Relaxed structures: amorphous Ti58Bi33Zr9 oxide

A learned potential made each cell by melting and quenching, and DFT then relaxed it at 0 K.

A cell of the glass, with its volume free (Bi12O66Ti21Zr3), relaxed in r2SCAN+rVV10:
102
Lattice="10.8942 0 0 0 10.8942 0 0 0 10.8942" pbc="T T T"
O 5.136 5.948 0.25
O 8.013 5.25 0.334
Zr 7.649 9.364 0.339
O 10.212 2.574 0.409
O 2.643 6.454 0.458
Bi 5.954 1.888 0.788
Bi 10.211 6.574 0.755
O 0.675 10.084 1.008
Ti 6.747 6.386 1.097
Ti 2.559 10.722 1.102
Ti 0.878 3.005 1.163
O 0.658 4.874 1.189
Ti 3.966 7.621 1.216
O 4.077 0.989 1.363
O 8.158 7.723 1.718
O 2.782 3.932 1.88
O 3.287 9.22 2
O 1.743 1.444 2.102
O 5.62 7.863 2.053
O 7.384 10.369 2.131
O 0.874 7.287 2.356
O 5.168 3.011 2.466
Ti 1.878 5.757 2.497
Bi 8.831 3.741 2.649
Ti 3.429 2.35 2.677
O 6.531 5.471 2.667
O 9.484 5.81 2.769
O 3.69 6.423 2.782
O 10.864 3.135 2.953
Bi 0.67 9.407 3.409
Ti 8.409 0.04 3.549
O 10.229 0.482 3.509
O 7.824 1.74 3.534
Bi 5.336 9.818 3.528
Ti 8.708 7.308 3.56
O 9.415 8.988 3.735
Ti 5.339 6.443 3.783
O 4.346 0.903 3.992
Ti 0.594 1.812 4.133
O 1.584 5.55 4.284
O 2.48 2.627 4.372
O 7.142 7.199 4.486
Bi 6.06 2.906 4.644
O 1.596 0.231 4.746
O 8.371 3.986 4.776
O 4.749 8.071 4.822
O 7.141 10.399 4.877
O 5.176 5.132 5.002
O 9.674 6.589 5.221
O 0.973 8.39 5.386
Ti 3.221 0.937 5.538
O 10.576 2.435 5.493
Ti 0.58 6.608 5.686
Bi 2.926 4.459 5.985
O 4.441 2.294 6.195
Bi 7.78 5.853 6.237
O 3.624 10.111 6.166
Ti 8.922 2.836 6.29
O 2.887 6.71 6.361
O 0.851 4.807 6.544
Ti 3.866 8.192 6.513
O 7.061 2.865 6.6
O 8.899 1.055 6.91
O 1.996 1.407 7.006
Bi 7.725 10.155 6.98
Bi 1.119 10.083 7.113
O 0.184 6.921 7.521
O 9.109 4.248 7.559
O 8.26 7.533 7.577
O 5.242 8.182 7.843
O 6.016 0.179 7.866
Bi 5.458 2.364 8.146
O 2.697 8.74 8.122
O 10.085 9.476 8.136
Ti 0.192 4.873 8.273
O 3.176 3.55 8.375
Ti 9.729 7.709 8.546
O 0.403 3.096 8.608
O 6.61 5.455 8.613
Ti 2.175 2.067 8.743
O 3.786 1.017 8.872
O 3.886 5.983 8.951
Zr 4.533 10.019 9.122
O 0.687 0.379 9.31
Ti 5.471 6.85 9.287
Bi 9.632 1.706 9.408
Ti 8.056 4.702 9.421
O 1.537 5.516 9.356
O 9.717 5.768 9.393
Ti 2.349 7.263 9.498
O 7.694 2.98 9.678
O 0.828 8.14 9.958
O 4.101 8.155 10.237
O 9.306 8.401 10.312
Ti 10.783 9.86 10.291
Zr 3.341 4.503 10.43
O 6.764 7.695 10.373
O 2.899 10.294 10.398
O 4.902 3.259 10.505
O 5.985 10.34 10.508
O 2.063 2.793 10.577
O 9.095 10.776 10.639

A cell of the glass, with its volume free (Bi12O66Ti21Zr3), relaxed in r2SCAN+rVV10:
102
Lattice="10.9368 0 0 0 10.9368 0 0 0 10.9368" pbc="T T T"
O 8.281 5.092 0.26
O 7.296 0.434 0.672
O 4.763 3.845 0.733
Zr 10.475 9.234 0.797
O 9.958 0.53 0.907
O 2.712 1.286 1.013
Bi 2.57 4.135 0.965
O 4.851 9.722 1.117
O 7.041 3.092 1.345
Ti 0.696 1.363 1.449
Ti 8.442 1.869 1.415
O 7.018 7.883 1.415
O 2.87 6.151 1.499
Bi 4.779 7.345 1.633
Ti 7.396 9.655 1.583
Ti 2.983 10.215 1.635
O 10.083 2.824 1.775
O 6.184 5.464 1.794
O 1.061 10.418 1.756
Bi 8.172 6.138 2.121
O 0.069 7.777 2.073
Ti 5.507 3.687 2.43
O 8.988 9.505 2.405
O 0.684 5.005 2.51
O 2.827 8.571 2.591
O 3.549 3.647 2.828
Zr 1.501 6.794 2.953
O 8.186 1.33 3.133
O 1.307 2.093 3.148
O 5.342 1.914 3.19
O 6.465 10.106 3.167
O 3.379 0.075 3.283
Ti 3.329 1.933 3.534
Bi 10.674 3.646 3.872
O 8.049 4.56 3.912
O 5.247 7.463 3.894
Bi 9.89 10.869 4.033
Ti 6.614 0.669 4.137
O 5.409 4.652 4.277
O 3.043 6.288 4.649
Bi 3.741 9.261 4.759
O 0.705 6.77 4.932
Ti 4.862 6.208 5.141
O 9.888 8.964 5.083
O 8.081 10.9 5.23
O 3.512 2.076 5.283
Ti 7.012 4.216 5.311
O 6.761 2.321 5.367
O 1.236 4.156 5.429
Bi 7.843 8.072 5.414
O 10.385 1.678 5.478
O 5.273 0.019 5.577
O 1.672 9.254 6.026
Ti 0.24 8.137 6.097
Ti 1.977 5.653 6.189
O 6.665 6.003 6.153
O 5.233 8.391 6.247
Ti 5.049 1.932 6.539
O 9.217 6.765 6.482
O 8.376 3.979 6.685
Bi 8.673 1.694 6.813
Bi 1.422 2.243 6.86
O 3.874 5.889 6.94
O 5.322 3.696 6.953
O 7.5 9.118 7.237
Ti 5.721 9.937 7.272
O 1.033 6.793 7.437
O 6.254 0.88 7.671
O 2.177 4.22 7.667
Ti 8.394 5.546 7.67
O 3.813 1.989 7.873
O 10.387 8.818 7.866
O 10.549 2.109 8.189
O 4.18 9.769 8.236
Ti 3.903 3.936 8.261
Bi 5.392 6.796 8.377
O 1.849 0.673 8.644
O 9.947 5.183 8.639
Ti 10.51 7.08 8.724
Bi 1.758 9.474 8.677
O 8.733 0.22 8.876
O 8.627 7.358 8.933
O 7.056 5.38 8.964
Ti 8.456 9.182 8.956
O 6.507 9.779 9.341
O 4.661 5.116 9.527
O 6.348 2.963 9.593
Zr 6.877 1.036 9.705
Ti 10.36 1.028 9.701
O 3.087 3.105 9.855
Ti 3.081 1.318 9.974
O 0.124 10.259 9.961
O 4.836 0.754 10.113
O 4.636 7.808 10.209
Ti 4.728 9.631 10.185
O 8.878 2.341 10.316
O 0.187 7.614 10.274
Bi 10.115 4.113 10.631
Ti 6.348 4.382 10.587
O 2.848 10.019 10.574
O 0.696 2.1 10.672
O 8.632 9.195 10.806

A cell of the glass, with its volume free (Bi12O66Ti21Zr3), relaxed in r2SCAN+rVV10:
102
Lattice="11.0122 0 0 0 11.0122 0 0 0 11.0122" pbc="T T T"
Bi 9.989 2.924 0.126
O 10.421 6.529 0.214
Ti 1.084 5.898 0.375
O 6.964 7.704 0.372
O 4.587 1.547 0.469
Ti 9.299 10.307 0.456
O 8.533 1.091 0.631
O 1.941 7.619 0.644
Ti 0.921 0.331 0.72
Ti 6.712 1.269 0.676
O 4.666 8.879 0.84
O 4.196 4.128 1.266
O 0.527 1.933 1.444
O 2.562 10.607 1.445
O 10.74 10.138 1.605
Ti 6.434 8.865 1.687
O 8.007 9.798 1.778
O 9.66 4.026 2.007
O 1.226 5.153 2.015
Bi 2.892 8.542 2.35
O 6.405 1.284 2.408
Bi 5.59 5.312 2.702
Bi 9.842 6.117 2.676
O 6.499 7.544 2.92
Bi 3.686 1.632 3.128
O 3.637 6.386 3.066
O 5.191 9.809 3.245
Bi 10.897 2.98 3.501
O 1.237 7.447 3.623
Ti 1.901 5.831 3.665
O 9.042 1.848 3.79
O 6.518 3.531 3.781
Bi 9.506 10.244 3.945
Ti 7.239 1.761 4.048
O 8.133 5.601 3.961
O 3.152 3.506 4.072
O 2.006 0.786 4.161
O 9.015 8.135 4.197
O 10.998 5.147 4.253
Ti 7.44 7.303 4.518
O 7.44 10.872 4.568
O 5.1 1.173 4.736
O 5.761 5.931 4.84
Ti 5.647 10.281 4.891
O 2.45 5.556 5.474
Zr 7.159 4.461 5.583
Bi 3.989 7.259 5.649
O 6.264 8.485 5.553
O 10.937 10.29 5.603
O 1.074 2.924 5.815
O 7.149 2.383 5.896
Ti 2.797 3.671 5.862
O 4.013 9.764 5.908
Zr 1.226 0.777 5.967
O 4.997 3.824 6.229
O 9.266 4.189 6.211
O 7.919 6.61 6.308
Bi 10.205 6.176 6.398
Ti 5.429 1.927 6.619
O 6.006 0.136 6.826
O 3.336 1.95 6.807
O 10.258 1.332 6.876
O 8.458 9.21 7.052
Ti 7.122 8.142 7.296
Ti 10.251 3.083 7.409
O 2.638 8.143 7.428
O 5.048 6.621 7.461
O 1.977 10.848 7.645
O 3.088 4.558 7.67
O 6.894 4.577 7.685
Ti 3.572 9.772 7.674
O 0.278 4.741 7.757
Ti 4.948 4.868 7.851
Bi 9.896 10.47 8.073
O 5.961 2.083 8.417
O 1.017 2.446 8.434
O 5.69 9.166 8.356
O 10.023 7.005 8.51
Ti 6.335 0.176 8.643
Ti 2.612 1.517 8.73
O 8.999 3.066 8.737
O 8.093 0.246 8.84
O 4.201 0.288 8.842
Ti 1.659 4.311 8.916
O 7.355 7.238 8.902
Ti 7.401 3.956 9.345
Bi 1.48 8.12 9.32
O 2.044 6.076 9.631
O 3.345 9.087 9.625
O 3.187 3.048 9.661
O 5.359 4.761 9.66
Ti 8.976 7.059 9.922
Bi 5.368 7.522 9.921
O 8.306 5.18 10.231
O 2.149 0.596 10.264
O 9.257 8.923 10.279
O 10.615 0.3 10.39
O 0.777 4.171 10.57
O 6.148 10.772 10.663
Ti 4.66 3.303 10.841
O 6.679 2.991 10.92
Zr 3.975 10.66 10.883

A cell of the glass, with its volume free (Bi12O66Ti20Zr4), relaxed in r2SCAN+rVV10:
102
Lattice="10.9967 0 0 0 10.9967 0 0 0 10.9967" pbc="T T T"
Bi 1.144 0.856 0.382
Ti 8.521 1.529 0.426
O 0.099 6.207 0.426
O 2.272 7.911 0.461
O 5.207 2.28 0.748
O 7.033 6.215 0.729
O 10.221 1.695 0.77
Ti 3.989 8.579 0.868
O 2.936 3.304 0.97
Bi 9.34 5.052 1.182
Zr 0.068 8.125 1.235
Bi 7.47 8.313 1.215
Ti 5.59 0.435 1.372
O 8.044 2.93 1.637
O 7.522 0.475 1.737
Bi 2.855 5.651 1.69
O 3.564 0.772 1.952
O 5.162 9.669 1.994
O 9.195 7.134 2.139
O 4.299 7.229 2.233
Ti 4.089 2.655 2.262
O 0.789 0.33 2.525
O 4.722 4.411 2.53
O 1.111 7.018 2.831
O 10.153 4.792 3.138
O 10.564 9.155 3.076
O 2.662 9.278 3.07
Ti 7.676 1.905 3.213
Bi 6.542 5.237 3.236
O 5.732 1.57 3.275
O 7.009 8.076 3.417
O 9.466 1.322 3.624
Zr 2.508 0.355 3.68
O 2.086 4.711 3.762
O 3.193 2.339 3.938
Ti 10.543 10.907 3.917
Bi 4.72 8.64 3.979
O 7.514 3.521 4.138
Ti 0.482 5.577 4.08
Ti 1.417 8.399 4.251
Bi 8.91 7.844 4.423
O 4.162 10.799 4.733
O 7.451 1.077 5.046
O 1.053 1.467 4.962
O 5.492 5.57 4.986
O 9.068 9.971 5.045
Ti 1.985 3.242 5.104
O 1.004 10.099 5.111
Ti 5.592 0.914 5.229
O 0.372 7.095 5.222
O 2.866 7.939 5.284
O 0.405 4.196 5.425
Bi 9.428 3.301 5.603
O 9.088 5.377 5.904
O 6.201 10.328 6.148
O 3.397 3.945 6.154
O 7.524 7.296 6.352
Ti 8.039 10.806 6.424
Ti 5.022 4.827 6.549
O 5.215 2.115 6.558
Zr 1.073 0.479 7.04
O 1.667 2.548 7.04
O 9.939 0.36 7.094
O 6.938 4.386 7.205
O 4.458 6.383 7.222
Bi 2.358 6.954 7.185
Ti 8.147 5.86 7.349
O 3.106 0.619 7.641
O 7.728 1.381 7.613
Bi 6.06 8.24 7.554
Ti 3.505 2.504 7.678
O 9.988 3.154 7.789
O 7.865 9.529 7.87
O 1.134 5.081 8.237
O 4.646 3.945 8.31
O 1.089 9.906 8.293
Zr 6.549 2.841 8.521
O 3.29 8.455 8.471
Ti 9.402 1.51 8.604
O 9.407 6.151 8.69
Ti 0.766 3.31 8.759
O 6.76 6.609 8.833
O 0.363 1.389 9.009
Bi 4.694 10.652 9.028
Bi 9.774 9.299 9.095
O 4.872 1.795 9.198
O 0.827 7.512 9.228
O 2.613 2.937 9.383
Ti 0.012 5.866 9.493
Ti 1.972 8.954 9.647
O 8.194 2.517 9.818
O 9.071 0.173 9.926
O 10.929 4.033 10.175
O 6.185 4.133 10.163
Ti 5.877 5.956 10.336
Ti 4.209 3.433 10.435
O 3.288 10.12 10.561
O 4.084 5.305 10.716
O 5.152 7.883 10.709
O 6.023 10.879 10.755
O 9.369 8.385 10.995
O 0.552 9.8 10.969

A cell of the glass, with its volume free (Bi12O66Ti21Zr3), relaxed in r2SCAN+rVV10:
102
Lattice="11.0764 0 0 0 11.0764 0 0 0 11.0764" pbc="T T T"
O 9.513 10.523 0.131
O 6.749 3.997 0.2
O 7.608 7.576 0.208
O 1.73 10.572 0.166
O 3.891 1.591 0.286
O 0.139 1.662 0.542
Bi 1.848 3.076 0.548
O 10.471 7.464 0.536
O 8.373 1.619 0.582
Ti 7.616 5.682 0.635
Ti 5.217 2.935 0.701
O 4.111 4.353 0.916
Ti 10.933 5.768 1.057
O 6.583 10.63 1.228
O 9.158 5.303 1.544
Bi 2.509 8.218 1.64
Ti 8.346 0.053 1.669
O 3.938 10.227 1.847
Zr 0.854 0.166 1.921
Bi 6.326 8.437 1.868
O 6.395 5.915 1.954
O 0.502 4.199 2.091
O 2.02 1.798 2.346
O 0.659 9.284 2.313
O 5.693 2.831 2.39
Bi 9.49 3.005 2.388
O 1.056 6.607 2.356
O 3.922 6.625 2.42
O 8.387 9.265 2.406
O 10.064 0.419 2.605
Ti 4.708 5.097 2.571
O 7.934 1.109 3.292
O 3.005 4.122 3.307
Bi 10.085 8.303 3.33
Ti 1.556 5.253 3.586
O 2.927 8.714 3.692
Ti 3.955 10.377 3.7
O 8.124 3.848 3.914
O 5.677 9.714 3.961
O 1.716 0.013 4.141
O 4.259 1.102 4.114
Bi 2.5 2.241 4.338
O 10.38 2.328 4.336
O 5.387 4.696 4.347
Bi 6.511 2.39 4.371
Ti 9.537 0.755 4.625
O 10.217 9.976 4.718
O 0.381 4.699 4.767
O 2.51 6.282 4.82
O 9.365 6.656 5.182
O 4.869 7.488 5.436
Ti 2.907 7.849 5.469
Bi 9.498 4.464 5.618
Ti 0.868 10.364 5.607
Ti 5.791 9.18 5.744
O 3.78 9.813 5.707
Ti 5.298 5.738 5.802
O 1.105 8.546 5.829
O 8.212 1.13 5.852
O 7.54 8.753 5.91
O 10.815 0.623 6.242
O 6.941 6.026 6.528
O 5.924 10.874 6.641
Ti 8.717 7.456 6.689
O 4.189 5.051 7.013
O 2.023 10.846 7.244
O 2.673 7.46 7.357
O 10.075 8.409 7.391
Ti 4.043 10.721 7.368
O 4.121 1.496 7.459
Bi 0.98 1.955 7.531
Bi 7.967 10.805 7.501
O 10.769 3.724 7.73
O 9.118 5.768 7.678
Ti 0.857 7.867 7.752
O 5.012 8.88 7.788
O 6.937 3.888 8.169
Ti 7.221 5.673 8.397
O 0.423 6.298 8.479
O 7.62 7.755 8.49
Bi 3.575 5.81 8.856
O 0.02 0.564 9.021
O 8.43 1.198 8.976
Ti 10.288 4.898 9.002
Ti 4.032 1.997 9.236
O 5.632 6.359 9.237
Ti 5.988 8.441 9.244
O 1.067 9.009 9.164
O 3.719 10.769 9.294
O 3.977 3.728 9.404
O 2.141 1.746 9.451
Ti 1.708 10.723 9.486
O 6.58 10.141 9.558
Zr 7.633 2.929 9.758
O 8.413 5.295 9.914
O 9.696 3.102 9.973
O 5.854 1.742 10.103
Bi 9.361 8.56 10.208
Ti 9.878 1.224 10.34
O 0.381 4.975 10.609
O 4.977 8.691 10.915
Zr 5.025 10.794 11.028

A cell of the glass, with its volume free (Bi12O66Ti21Zr3), relaxed in r2SCAN+rVV10:
102
Lattice="11.1127 0 0 0 11.1127 0 0 0 11.1127" pbc="T T T"
O 3.353 4.914 0.055
Ti 8.941 8.046 0.199
O 7.373 1.501 0.303
O 0.827 2.409 0.288
O 0.779 5.23 0.318
Ti 1.101 9.691 0.263
O 6.298 3.813 0.53
O 9.232 6.164 0.661
Ti 1.953 3.855 0.779
Bi 6.741 10.143 0.818
O 3.544 2.504 0.912
O 10.77 8.566 0.941
O 4.881 8.86 1.016
Bi 5.318 5.766 1.073
O 5.026 0.557 1.173
Ti 8.774 2.421 1.236
O 8.124 8.54 1.639
O 9.747 1.038 1.878
Zr 5.612 2.347 1.855
O 9.471 3.965 2.093
O 1.185 10.181 2.075
Bi 0.881 1.327 2.427
Ti 8.962 5.649 2.408
O 1.734 3.697 2.544
O 7.13 5.992 2.57
O 3.672 6.49 2.619
O 7.546 2.235 2.733
O 5.006 4.227 2.757
Ti 11.08 8.759 2.829
Bi 3.756 8.65 2.897
O 10.115 7.074 3.108
O 7.208 10.628 3.252
O 1.447 8.097 3.725
Zr 8.715 0.737 3.774
O 10.176 10.051 3.814
Bi 3.179 4.8 3.863
O 5.733 8.117 3.892
O 5.062 1.993 3.973
O 10.704 1.67 4.22
Ti 7.034 6.849 4.302
O 4.76 10.366 4.254
O 2.17 1.027 4.412
O 8.656 5.476 4.416
Ti 6.653 9.616 4.746
Ti 3.996 0.762 4.782
Bi 6.509 3.718 4.793
O 8.04 8.191 4.927
O 0.576 5.759 4.954
Ti 10.105 6.502 4.962
O 8.001 1.962 5.269
O 3.175 6.421 5.59
Ti 1.761 7.626 5.59
O 10.845 8.168 5.619
O 8.418 10.641 5.594
Ti 0.738 1.514 5.654
O 6.315 6.015 5.733
Ti 10.048 9.862 5.793
O 2.768 9.087 5.916
O 4.68 4.062 5.977
O 0.196 11.08 6.355
O 6.019 9.769 6.473
O 4.132 0.613 6.588
O 2.015 2.576 6.648
O 10.584 2.744 6.627
Ti 8.767 2.486 6.829
O 7.668 3.957 6.849
Ti 4.536 5.794 6.916
O 9.574 6.234 6.865
Bi 1.06 4.535 7.046
Ti 4.194 9.406 7.063
O 1.149 7.194 7.434
O 4.633 7.66 7.379
Ti 7.724 5.753 7.621
O 9.745 9.28 7.612
Bi 3.914 2.434 7.812
Ti 10.491 7.568 7.823
O 3.198 4.995 7.97
O 7.512 7.664 8.028
O 8.354 1.459 8.229
O 5.923 5.614 8.329
Bi 7.708 9.964 8.288
O 3.474 9.722 8.662
O 0.398 4.154 9.04
O 8.478 5.093 9.055
Ti 6.072 7.402 9.293
Bi 0.369 1.674 9.447
O 2.541 1.722 9.386
O 10.372 7.014 9.511
O 5.151 1.493 9.673
O 5.814 9.313 9.679
Bi 7.057 2.853 9.753
Bi 2.288 6.252 9.845
O 4.297 7.212 10.011
Zr 10.141 4.989 10.348
O 8.509 9.49 10.271
O 0.271 10.802 10.315
Ti 3.914 9.085 10.383
O 9.256 3.123 10.634
O 7.091 7.095 10.67
Ti 3.786 1.141 10.846
O 2.206 8.259 10.88
O 2.915 10.605 11.105
